Relaxed point defects in TlLaS2 (R-3m)

Each is one defect in a periodic cell, named by the atoms that it adds and removes. Nearby atoms may have rearranged, and its site needn't be the most stable one. Unless it was free, the lattice is the bulk crystal's, which may come from another functional.

One S vacancy (La12S23Tl12, charge +2), relaxed in r2SCAN+rVV10:
47
Lattice="-8.5091 2.4564 -7.3589 -2.1273 -8.5973 -7.3589 -10.6364 1.2282 7.3589" pbc="T T T"
La -10.623 -3.498 -11.173
S -6.385 -6.142 -9.565
S -8.509 -2.454 -9.565
S -12.711 -2.444 -9.525
Tl -17.016 -4.903 -7.427
Tl -10.615 -1.248 -7.427
Tl -8.531 2.443 -7.328
Tl -12.78 -4.885 -7.166
Tl -8.478 -4.891 -7.135
S -14.838 -3.728 -5.275
S -8.513 -7.362 -5.191
S -19.211 -3.724 -5.157
S -10.634 -3.688 -5.187
S -6.448 -3.722 -5.241
S -12.819 -0.033 -5.25
S -4.193 -7.406 -5.106
S -8.515 0.071 -5.106
La -10.812 1.129 -3.802
La -6.219 1.143 -3.812
La -14.852 -6.157 -3.664
La -17.026 -2.459 -3.736
La -12.785 -2.482 -3.654
La -4.269 -2.461 -3.704
La -14.922 1.226 -3.66
La -6.363 -6.158 -3.644
La -10.613 -6.129 -3.623
La -8.513 -2.43 -3.639
S -10.663 -1.205 -2.153
S -6.344 -1.189 -2.16
S -2.154 -1.243 -2.158
S -12.757 2.422 -2.156
S -12.768 -4.909 -2.122
S -8.481 -4.897 -2.126
S -14.933 -1.249 -2.148
S -17.017 2.446 -2.125
Tl -14.925 -3.693 -0.073
Tl -10.626 -3.687 -0.066
Tl -17.044 -0.024 -0.073
Tl -12.74 0.018 -0.065
Tl -4.26 0.028 -0.067
Tl -6.373 -3.68 -0.046
Tl -8.493 -0.022 0.188
S -12.76 -2.412 2.087
S -8.522 -2.384 2.082
S -14.853 1.216 2.09
S -10.596 1.254 2.148
La -10.634 -1.185 3.69

One S vacancy (La12S23Tl12, charge -2), loosely relaxed in r2SCAN+rVV10:
47
Lattice="-8.5091 2.4564 -7.3589 -2.1273 -8.5973 -7.3589 -10.6364 1.2282 7.3589" pbc="T T T"
La -10.615 -3.611 -11.025
S -6.379 -6.215 -9.469
S -12.723 -2.378 -9.519
S -8.567 -2.373 -9.414
Tl -9.197 -5.715 -8.201
Tl -12.034 -5.647 -8.009
Tl -10.716 -1.333 -7.373
Tl -4.27 -4.93 -7.305
Tl -16.971 -4.764 -7.331
Tl -6.452 -1.262 -7.312
S -6.351 -3.665 -5.192
S -19.13 -3.608 -5.172
S -14.993 -3.619 -5.152
S -10.648 -3.533 -5.156
S -8.535 0.061 -5.179
S -4.243 -7.333 -5.133
S -12.852 0.061 -5.139
S -8.394 -7.463 -5.048
S -16.982 -0.039 -4.922
La -10.611 -6.086 -3.918
La -6.348 1.241 -3.786
La -14.853 -6.102 -3.696
La -12.809 -2.455 -3.692
La -8.504 -2.442 -3.674
La -4.231 -2.416 -3.688
La -10.688 1.226 -3.694
La -6.368 -6.098 -3.596
La -17.052 -2.465 -3.491
La -14.9 1.258 -3.466
S -12.708 -4.927 -2.195
S -8.552 -4.878 -2.168
S -10.705 -1.191 -2.212
S -6.315 -1.16 -2.235
S -2.139 -1.154 -2.096
S -17.051 2.612 -2.096
S -14.888 -1.264 -1.983
S -12.704 2.486 -2.029
Tl -8.491 -0.226 -0.323
Tl -12.763 -7.262 -0.07
Tl -10.404 -3.462 -0.01
Tl -6.545 -3.449 0.115
Tl -12.672 0.029 0.068
Tl -4.375 0.091 0.055
S -14.862 1.271 2.091
S -12.724 -2.418 2.17
S -10.692 1.174 2.153
La -10.625 -1.178 3.783

One La vacancy (La11S24Tl12, charge -3), loosely relaxed in r2SCAN+rVV10:
47
Lattice="-8.5091 2.4564 -7.3589 -2.1273 -8.5973 -7.3589 -10.6364 1.2282 7.3589" pbc="T T T"
La -10.636 -3.684 -11.048
S -6.368 -6.122 -9.583
S -8.484 -2.468 -9.579
S -10.593 -6.121 -9.49
S -12.731 -2.452 -9.515
Tl -17.113 -4.894 -7.524
Tl -12.67 -4.939 -7.202
Tl -8.547 -4.939 -7.171
Tl -10.608 -1.159 -7.207
S -8.305 -7.465 -5.332
S -14.856 -3.684 -5.287
S -10.612 -3.465 -5.336
S -19.184 -3.715 -5.242
S -4.267 -7.396 -5.141
S -6.426 -3.716 -5.123
S -12.711 0.029 -5.104
S -8.532 0.002 -5.145
La -17.035 -2.47 -3.793
La -14.826 -6.142 -3.75
La -12.724 -2.517 -3.684
La -4.248 -2.457 -3.686
La -6.375 1.217 -3.684
La -14.923 1.285 -3.682
La -6.449 -6.152 -3.614
La -8.548 -2.512 -3.62
La -10.622 1.23 -3.573
S -14.942 -1.266 -2.265
S -6.359 -1.211 -2.157
S -2.078 -1.204 -2.238
S -10.652 -1.259 -2.075
S -12.793 2.447 -2.074
S -12.968 -4.824 -2.039
S -17.041 2.227 -2.032
S -8.307 -4.797 -1.934
Tl -12.722 -7.35 -0.194
Tl -10.658 -3.778 -0.166
Tl -14.963 -3.677 -0.164
Tl -17.044 -0.078 -0.16
Tl -6.274 -3.628 -0.109
Tl -12.865 -0.064 0.102
Tl -4.179 -0.017 0.156
Tl -8.476 0.089 0.159
S -10.836 1.106 1.93
S -12.785 -2.484 2.144
S -8.488 -2.434 2.07
S -14.921 1.216 2.142
La -10.6 -1.184 3.613

One Tl vacancy (La12S24Tl11, charge -1), relaxed in r2SCAN+rVV10:
47
Lattice="-8.5091 2.4564 -7.3589 -2.1273 -8.5973 -7.3589 -10.6364 1.2282 7.3589" pbc="T T T"
La -10.628 -3.696 -11.089
S -10.635 -6.139 -9.534
S -6.38 -6.146 -9.509
S -12.746 -2.455 -9.515
S -8.51 -2.46 -9.511
Tl -17.072 -4.926 -7.353
Tl -12.756 -4.915 -7.364
Tl -10.59 -1.183 -7.369
Tl -8.508 -4.913 -7.344
S -12.753 0.005 -5.253
S -8.519 -7.349 -5.215
S -4.283 -7.339 -5.202
S -19.104 -3.665 -5.2
S -14.894 -3.695 -5.221
S -10.622 -3.704 -5.21
S -6.4 -3.695 -5.208
S -8.496 -0.043 -5.202
La -6.378 -6.149 -3.668
La -17.011 -2.455 -3.674
La -12.755 -2.457 -3.704
La -8.509 -2.451 -3.662
La -4.246 -2.454 -3.697
La -14.885 1.239 -3.702
La -10.617 1.238 -3.743
La -6.389 1.238 -3.725
La -14.874 -6.151 -3.645
La -10.642 -6.149 -3.623
S -12.766 -4.869 -2.17
S -14.863 -1.213 -2.16
S -10.644 -1.207 -2.158
S -6.364 -1.218 -2.153
S -2.155 -1.245 -2.17
S -16.981 2.428 -2.169
S -12.744 2.437 -2.16
S -8.507 -4.915 -2.118
Tl -14.858 -3.734 -0.014
Tl -10.672 -3.732 0.01
Tl -6.376 -3.683 -0.003
Tl -12.753 0.001 -0.019
Tl -8.507 0.004 0.002
Tl -4.185 0.013 -0.019
Tl -17.043 0.051 -0.002
S -12.749 -2.452 2.135
S -8.518 -2.454 2.14
S -14.882 1.236 2.135
S -10.623 1.229 2.161
La -10.636 -1.215 3.72

One interstitial S atom (La12S25Tl12, charge -2), loosely relaxed in r2SCAN+rVV10:
49
Lattice="-8.5091 2.4564 -7.3589 -2.1273 -8.5973 -7.3589 -10.6364 1.2282 7.3589" pbc="T T T"
La -10.625 -3.704 -10.917
S -6.404 -6.041 -9.49
S -8.432 -2.519 -9.487
S -12.771 -2.395 -9.519
S -10.677 -6.165 -9.389
Tl -4.195 -5.145 -7.358
Tl -10.586 -1.183 -7.366
Tl -6.545 -1.078 -7.353
Tl -17.054 -4.961 -7.327
Tl -12.797 -4.955 -7.305
Tl -8.46 -4.882 -7.314
Tl -8.53 2.441 -7.249
S -8.496 -7.344 -5.282
S -14.887 -3.759 -5.282
S -10.611 -3.681 -5.278
S -12.679 0.048 -5.292
S -19.252 -3.746 -5.226
S -4.246 -7.451 -5.05
S -6.639 -3.829 -5.106
S -8.577 0.049 -5.054
La -4.248 -2.455 -4.024
La -17.042 -2.467 -3.819
La -12.769 -2.463 -3.8
La -14.897 1.23 -3.806
La -10.583 -6.109 -3.677
La -6.392 -6.153 -3.612
La -14.883 -6.112 -3.578
La -8.524 -2.456 -3.608
La -6.395 1.246 -3.562
La -10.686 1.199 -3.535
S -14.913 -1.236 -2.561
S -12.674 -4.856 -2.192
S -6.33 -1.266 -2.158
S -2.181 -1.256 -2.188
S -16.923 2.504 -2.19
S -8.505 -4.909 -2.057
S -10.706 -1.327 -2.136
S -12.885 2.448 -2.14
Tl -6.341 -3.661 -0.106
Tl -10.7 -3.692 0.037
Tl -8.558 -0.009 0.047
Tl -4.191 0.018 -0.009
Tl -12.559 0.12 0.018
S -14.879 -1.231 0.587
S -8.574 -2.411 2.075
S -12.509 -2.615 2.289
S -10.587 1.256 2.283
S -14.9 1.524 2.286
La -10.611 -1.237 3.784

One interstitial La atom (La13S24Tl12, charge +3), loosely relaxed in r2SCAN+rVV10:
49
Lattice="-8.5091 2.4564 -7.3589 -2.1273 -8.5973 -7.3589 -10.6364 1.2282 7.3589" pbc="T T T"
La -10.652 -3.712 -11.052
S -8.558 -2.409 -9.551
S -6.369 -6.205 -9.548
S -10.629 -6.138 -9.52
S -12.745 -2.603 -9.409
Tl -4.289 -5.582 -7.608
Tl -6.981 -0.932 -7.609
Tl -21.213 -4.882 -7.35
Tl -17.012 -4.89 -7.392
Tl -8.536 -4.926 -7.411
Tl -12.691 -4.856 -7.339
Tl -14.957 -1.267 -7.239
Tl -10.702 -1.273 -7.228
S -8.482 -7.35 -5.197
S -4.28 -7.393 -5.247
S -19.14 -3.681 -5.202
S -14.898 -3.664 -5.209
S -10.608 -3.669 -5.195
S -12.793 -0.018 -5.199
S -8.544 -0.014 -5.246
S -6.225 -3.594 -5.057
La -14.87 -6.164 -3.761
La -10.601 -6.122 -3.672
La -17.055 -2.476 -3.712
La -12.745 -2.476 -3.704
La -10.632 1.231 -3.726
La -6.413 1.225 -3.696
La -14.894 1.257 -3.704
La -6.366 -6.14 -3.643
La -8.498 -2.449 -3.64
La -4.226 -2.44 -3.042
S -12.79 -4.941 -2.164
S -17.056 2.443 -2.164
S -8.502 -4.912 -2.105
S -14.896 -1.231 -2.147
S -10.622 -1.205 -2.148
S -1.955 -1.132 -2.06
S -12.735 2.455 -2.145
S -6.498 -1.14 -2.05
Tl -12.168 0.338 -0.177
Tl -10.612 -3.691 -0.03
Tl -8.421 0.036 0.019
Tl -4.325 -0.035 0.131
La -14.911 -1.242 0.647
S -8.491 -2.47 2.149
S -10.569 1.268 2.128
S -12.94 -2.377 2.244
S -14.907 1.035 2.244
La -10.646 -1.2 3.595

One interstitial Tl atom (La12S24Tl13, charge +3), loosely relaxed in r2SCAN+rVV10:
49
Lattice="-8.5091 2.4564 -7.3589 -2.1273 -8.5973 -7.3589 -10.6364 1.2282 7.3589" pbc="T T T"
La -10.628 -3.707 -10.919
S -10.706 -6.18 -9.52
S -6.432 -6.056 -9.394
S -12.803 -2.579 -9.362
S -8.461 -2.544 -9.392
Tl -12.763 -4.997 -7.337
Tl -21.174 -4.856 -7.294
Tl -17.012 -4.927 -7.301
Tl -8.504 -4.91 -7.292
Tl -4.252 -4.828 -7.271
Tl -14.992 -1.287 -7.305
Tl -10.592 -1.302 -7.305
Tl -6.31 -1.268 -7.271
S -12.769 -0.003 -5.297
S -8.553 -7.286 -5.215
S -4.217 -7.241 -5.244
S -14.951 -3.815 -5.165
S -10.586 -3.763 -5.212
S -19.152 -3.688 -5.159
S -8.382 -0.03 -5.242
S -6.31 -3.645 -5.085
La -10.57 1.27 -3.962
La -12.767 -2.538 -3.917
La -14.961 1.27 -3.916
La -6.393 -6.118 -3.685
La -17.041 -2.468 -3.698
La -8.492 -2.479 -3.683
La -10.602 -6.123 -3.555
La -6.397 1.247 -3.559
La -14.891 -6.058 -3.332
La -4.317 -2.492 -3.289
S -14.811 -1.181 -2.272
S -10.696 -1.165 -2.272
S -12.739 2.372 -2.27
S -8.5 -4.91 -2.082
S -12.701 -4.785 -2.087
S -16.878 2.443 -2.087
S -6.506 -1.201 -2.002
S -2.117 -1.224 -1.95
Tl -12.76 0.001 -1.293
Tl -8.579 0.041 0.022
Tl -10.643 -3.673 0.058
Tl -4.294 0.076 0.056
Tl -12.766 0 1.409
S -8.649 -2.44 2.193
S -12.788 -2.373 2.381
S -14.831 1.167 2.383
S -10.712 1.183 2.385
La -10.566 -1.274 4.025

S in place of one Tl atom (La12S25Tl11, charge +1), loosely relaxed in r2SCAN+rVV10:
48
Lattice="-8.5091 2.4564 -7.3589 -2.1273 -8.5973 -7.3589 -10.6364 1.2282 7.3589" pbc="T T T"
La -10.692 -3.657 -11.215
S -10.594 -6.096 -9.662
S -6.509 -6.12 -9.611
S -8.522 -2.577 -9.64
S -12.727 -2.515 -9.564
Tl -16.939 -5.06 -7.519
Tl -8.564 -4.924 -7.429
Tl -10.596 -1.286 -7.372
Tl -6.45 -1.212 -7.359
Tl -12.726 -4.941 -7.323
Tl -4.353 -4.817 -7.276
Tl -14.838 -1.312 -7.344
S -19.49 -3.877 -5.849
S -8.523 -7.387 -5.226
S -4.363 -7.411 -5.247
S -6.404 -3.715 -5.21
S -12.728 -0.13 -5.218
S -8.532 -0.118 -5.226
S -14.807 -3.759 -5.1
S -10.704 -3.779 -5.107
La -6.439 1.105 -3.752
La -6.406 -6.167 -3.668
La -8.529 -2.524 -3.675
La -4.258 -2.48 -3.662
La -16.934 -2.431 -3.705
La -14.848 1.215 -3.719
La -10.612 1.194 -3.739
La -14.933 -6.217 -3.561
La -10.582 -6.233 -3.61
La -12.731 -2.465 -3.602
S -14.931 -1.259 -2.164
S -6.414 -1.229 -2.153
S -12.724 2.415 -2.179
S -8.486 -4.972 -2.087
S -2.163 -1.291 -2.099
S -10.618 -1.203 -2.134
S -16.931 2.375 -2.128
S -12.617 -5.072 -1.788
Tl -10.502 -3.422 -0.014
Tl -4.253 -0.051 -0.041
Tl -8.5 0.076 0.021
Tl -12.739 0.056 0.062
S -12.722 -6.004 0.423
S -12.763 -2.375 2.107
S -8.485 -2.444 2.145
S -14.854 1.21 2.171
S -10.654 1.238 2.242
La -10.639 -1.237 3.762

La in place of one Tl atom (La13S24Tl11, charge +2), relaxed in r2SCAN+rVV10:
48
Lattice="-8.5091 2.4564 -7.3589 -2.1273 -8.5973 -7.3589 -10.6364 1.2282 7.3589" pbc="T T T"
La -10.633 -3.672 -11.072
S -10.628 -6.135 -9.565
S -12.776 -2.513 -9.563
S -6.432 -6.117 -9.549
S -8.507 -2.516 -9.546
Tl -16.877 -4.906 -7.374
Tl -12.75 -4.939 -7.359
Tl -8.55 -4.934 -7.441
Tl -4.307 -4.822 -7.361
Tl -6.331 -1.322 -7.359
Tl -10.726 -1.348 -7.341
S -4.124 -7.457 -5.452
S -19.283 -3.764 -5.462
S -8.524 0.153 -5.455
S -8.561 -7.413 -5.157
S -14.838 -3.705 -5.157
S -10.7 -3.706 -5.157
S -6.323 -3.653 -5.202
S -12.815 -0.032 -5.152
La -6.39 -6.138 -3.758
La -8.506 -2.468 -3.757
La -10.627 -6.135 -3.659
La -17.019 -2.457 -3.745
La -10.65 1.22 -3.701
La -6.376 1.224 -3.716
La -14.898 -6.141 -3.647
La -4.255 -2.458 -3.617
La -12.767 -2.446 -3.604
La -14.882 1.22 -3.607
S -8.456 -4.884 -2.212
S -14.952 -1.263 -2.16
S -10.573 -1.209 -2.204
S -6.434 -1.212 -2.204
S -12.714 2.497 -2.204
S -12.753 -5.067 -1.909
S -1.993 -1.153 -1.9
S -17.146 2.539 -1.912
Tl -6.383 -3.685 -0.002
Tl -10.555 -3.566 -0.013
Tl -8.523 0.024 -0.002
Tl -4.398 -0.007 0.007
Tl -12.724 0.021 0.076
S -12.765 -2.399 2.184
S -8.5 -2.401 2.2
S -14.842 1.2 2.186
S -10.646 1.219 2.201
La -10.641 -1.242 3.713
La -10.637 1.227 7.355
